Relaxed structures: Pnma Rb2ZnCl4(001) on P63mc MgTe(10-10)

1 cell of Rb2ZnCl4(001) on 2 of MgTe(10-10), with [010] along [0001]; the film is strained by +4.7% and −1.2% in the plane and −1.0% along its normal. The learned potential PET-MAD placed the film on the substrate, for up to three pairs of terminations. DFT then relaxed up to 6 Å on each side of the interface, with the rest of the substrate held and the rest of the film rigid, and the same atoms of each slab alone.

The interface (24 Cl, 20 Mg, 12 Rb, 20 Te and 6 Zn atoms), relaxed in r2SCAN+rVV10:
82
Lattice="0 7.4361 0 -9.1088 0 0 0 0 50.4" pbc="T T F"
Te -4.556 4.424 6.925
Te -0.002 4.424 6.925
Mg -9.107 6.939 7.785
Mg -4.553 6.939 7.785
Mg -6.832 3.749 8.348
Mg -2.278 3.749 8.348
Te -6.829 0.881 8.482
Te -2.275 0.881 8.482
Te -6.832 4.636 11.052
Te -2.277 4.636 11.052
Mg -6.833 7.42 11.144
Mg -2.279 7.42 11.144
Te -4.554 0.947 12.397
Te 0 0.947 12.397
Mg -4.554 3.738 12.397
Mg 0 3.738 12.397
Mg -4.554 0.02 15.027
Mg 0 0.02 15.027
Te -4.554 4.665 15.027
Te 0 4.665 15.027
Te -6.832 0.947 16.342
Te -2.277 0.947 16.342
Mg -6.832 3.738 16.342
Mg -2.277 3.738 16.342
Mg -6.832 0.02 18.971
Mg -2.277 0.02 18.971
Te -6.832 4.665 18.971
Te -2.277 4.665 18.971
Te -0.01 0.915 20.302
Te -4.536 0.964 20.253
Mg -9.098 3.703 20.255
Mg -4.573 3.761 20.306
Mg -4.475 0.066 22.887
Te -0.016 4.615 22.889
Mg -0.022 0.015 22.98
Te -4.651 4.638 23.001
Mg -2.321 3.317 23.553
Te -6.779 0.718 24.194
Mg -6.943 3.414 24.166
Te -2.265 0.788 24.446
Cl -7.379 3.99 26.491
Rb -4.928 6.364 26.801
Cl -1.877 5.719 27.733
Cl -7.778 0.321 27.771
Cl -4.454 2.206 27.778
Zn -6.688 2.264 27.92
Rb -1.195 2.435 27.998
Zn -2.553 6.075 29.836
Cl -7.457 3.013 29.945
Cl -4.78 6.265 30.108
Rb -7.989 6.142 30.558
Cl -1.632 0.542 30.717
Rb -4.446 2.342 31.059
Cl -1.796 4.32 31.065
Rb -9.015 2.383 32.904
Cl -6.248 0.518 33.173
Cl -6.26 4.238 33.178
Cl -2.973 2.374 34
Cl -0.248 6.107 34.033
Zn -7.12 6.101 34.135
Rb -3.476 6.097 34.113
Rb -5.753 2.378 36.123
Zn -2.108 2.379 36.1
Cl -8.979 2.386 36.203
Cl -6.255 6.106 36.235
Cl -2.976 0.525 37.063
Cl -2.969 4.242 37.057
Rb -0.211 6.098 37.332
Rb -4.764 6.091 39.133
Cl -7.498 0.552 39.437
Cl -7.51 4.214 39.444
Cl -4.365 2.394 40.213
Cl -1.74 6.115 40.218
Rb -1.129 2.376 40.337
Zn -6.6 2.383 40.438
Rb -8.078 6.107 42.195
Zn -2.531 6.101 42.372
Cl -4.789 6.103 42.509
Cl -7.31 2.369 42.583
Cl -1.605 4.239 43.239
Cl -1.605 0.52 43.253
Rb -4.211 2.378 43.446

The strained slab of Pnma Rb2ZnCl4(001) alone (24 Cl, 12 Rb and 6 Zn atoms), relaxed in r2SCAN+rVV10:
42
Lattice="0 7.4361 0 -9.1088 0 0 0 0 30.24" pbc="T T F"
Rb -5.029 5.758 6.794
Cl -7.483 0.407 6.91
Cl -7.766 4.119 7.09
Cl -1.953 6.244 7.646
Cl -4.454 2.527 7.732
Zn -6.705 2.281 7.87
Rb -1.173 2.136 8.038
Zn -2.632 6.05 9.793
Rb -8.088 6.077 9.914
Cl -7.491 2.114 10.019
Cl -4.866 5.941 10.039
Cl -1.665 4.191 10.675
Cl -1.801 0.411 10.903
Rb -4.475 2.421 11.096
Rb -9.034 2.374 12.904
Cl -6.267 0.509 13.173
Cl -6.278 4.229 13.178
Cl -2.992 2.366 14
Cl -0.267 6.098 14.033
Zn -7.139 6.092 14.135
Rb -3.495 6.088 14.113
Rb -5.772 2.37 16.123
Zn -2.127 2.371 16.1
Cl -8.998 2.377 16.202
Cl -6.274 6.097 16.234
Cl -2.995 0.517 17.062
Cl -2.988 4.234 17.057
Rb -0.231 6.09 17.332
Rb -4.784 6.083 19.133
Cl -7.517 0.544 19.436
Cl -7.529 4.206 19.444
Cl -4.384 2.386 20.212
Cl -1.759 6.106 20.218
Rb -1.148 2.367 20.337
Zn -6.619 2.375 20.438
Rb -8.097 6.098 22.195
Zn -2.55 6.093 22.372
Cl -4.808 6.095 22.509
Cl -7.329 2.361 22.583
Cl -1.624 4.23 23.238
Cl -1.624 0.512 23.252
Rb -4.23 2.37 23.446
